Relaxed structures: F-43m InAs(100) on Fm-3m PbS(100)

2 cells of InAs(100) on 2 of PbS(100), with [001] along [001]; the film is strained by −2.4% and −2.4% in the plane and +2.9% along its normal. The learned potential PET-MAD placed the film on the substrate, for up to three pairs of terminations. DFT then relaxed up to 6 Å on each side of the interface, with the rest of the substrate held and the rest of the film rigid, and the same atoms of each slab alone.

The strained slab of F-43m InAs(100) alone (16 As and 16 In atoms), relaxed in r2SCAN+rVV10:
32
Lattice="4.2033 4.2033 0 -4.2033 4.2033 0 0 0 35.84" pbc="T T F"
In 2.106 3.805 6.652
As -0.369 3.807 6.878
As 0.376 8.01 6.878
In 0.002 1.705 8.533
In 0.003 5.908 8.533
As -2.099 5.916 10.106
As 2.104 5.899 10.107
In -2.101 3.805 11.66
In 2.103 3.805 11.66
As 0.001 3.805 13.226
As 0.001 8.009 13.226
In 0.001 1.704 14.792
In 0.001 5.907 14.792
As -2.101 5.907 16.358
As 2.103 5.907 16.358
In -2.101 3.805 17.924
In 2.103 3.805 17.924
As 0.001 3.805 19.49
As 0.001 8.009 19.49
In 0.001 1.704 21.056
In 0.001 5.907 21.056
As -2.101 5.907 22.622
As 2.103 5.907 22.622
In -2.101 3.805 24.188
In 2.103 3.805 24.188
As -0.006 3.801 25.741
As 0.009 8.002 25.741
In -0.003 1.699 27.323
In -0.002 5.901 27.324
As 2.101 5.511 28.964
As -2.105 6.291 28.96
In -2.104 3.799 29.117

The interface (16 As, 16 In, 16 Pb and 16 S atoms), relaxed in r2SCAN+rVV10:
64
Lattice="4.2033 4.2033 0 -4.2033 4.2033 0 0 0 64" pbc="T T F"
S 0.006 0.008 7.518
Pb -2.097 2.104 7.472
S 0.006 4.211 7.518
Pb -2.097 6.307 7.472
S -2.096 2.099 10.249
S -2.096 6.302 10.249
Pb -4.201 4.201 10.293
Pb 0.003 4.201 10.293
S 0 0 13.402
Pb -2.102 2.102 13.402
Pb 2.102 2.102 13.402
S 0 4.203 13.402
Pb 0 0 16.374
S -2.102 2.102 16.374
S 2.102 2.102 16.374
Pb 0 4.203 16.374
S 0 0 19.346
Pb -2.102 2.102 19.346
Pb 2.102 2.102 19.346
S 0 4.203 19.346
Pb 0 0 22.318
S -2.102 2.102 22.318
S 2.102 2.102 22.318
Pb 0 4.203 22.318
S 4.188 4.208 25.341
Pb -2.091 2.111 25.382
S 0.018 4.208 25.419
Pb -2.091 6.304 25.383
S -2.09 2.109 28.194
Pb 0.051 4.208 28.249
S -2.089 6.31 28.195
Pb 0.005 0.006 28.274
As 2.396 4.211 30.838
In -1.305 1.687 32.701
In -1.305 6.736 32.703
As 0.782 2.083 34.231
As 0.783 6.341 34.231
In -3.48 4.212 35.827
In 0.701 4.212 35.788
As -1.386 4.212 37.368
As 2.817 4.212 37.368
In -1.386 2.11 38.934
In -1.386 6.313 38.934
As 0.716 2.11 40.5
As 0.716 6.313 40.5
In -3.488 4.212 42.066
In 0.716 4.212 42.066
As -1.386 4.212 43.632
As 2.817 4.212 43.632
In -1.386 2.11 45.198
In -1.386 6.313 45.198
As 0.716 2.11 46.764
As 0.716 6.313 46.764
In -3.488 4.212 48.33
In 0.716 4.212 48.33
As -1.386 4.212 49.896
As 2.817 4.212 49.896
In -1.386 2.087 51.455
In -1.389 6.336 51.454
As 0.716 2.109 53.046
As 0.714 6.318 53.042
In -3.015 4.213 54.549
In 0.229 4.216 54.541
As -1.39 4.172 56.487

The strained slab of F-43m InAs(100) alone (16 As and 16 In atoms), relaxed in r2SCAN+rVV10:
32
Lattice="4.2033 4.2033 0 -4.2033 4.2033 0 0 0 40.32" pbc="T T F"
As 2.801 4.213 7.304
In -1.383 1.629 9.237
In -1.384 6.792 9.231
As 0.719 2.109 10.754
As 0.717 6.315 10.753
In -3.474 4.212 12.335
In 0.702 4.212 12.333
As -1.386 4.208 13.893
As 2.818 4.208 13.893
In -1.386 2.107 15.459
In -1.386 6.31 15.459
As 0.716 2.107 17.026
As 0.716 6.31 17.026
In -3.487 4.208 18.591
In 0.716 4.208 18.591
As -1.386 4.208 20.158
As 2.818 4.208 20.158
In -1.386 2.107 21.724
In -1.386 6.31 21.724
As 0.716 2.107 23.29
As 0.716 6.31 23.29
In -3.487 4.208 24.856
In 0.716 4.208 24.856
As -1.386 4.208 26.422
As 2.818 4.208 26.422
In -1.385 2.084 27.981
In -1.389 6.333 27.98
As 0.717 2.106 29.571
As 0.714 6.315 29.567
In -3.015 4.21 31.074
In 0.23 4.213 31.066
As -1.389 4.169 33.012
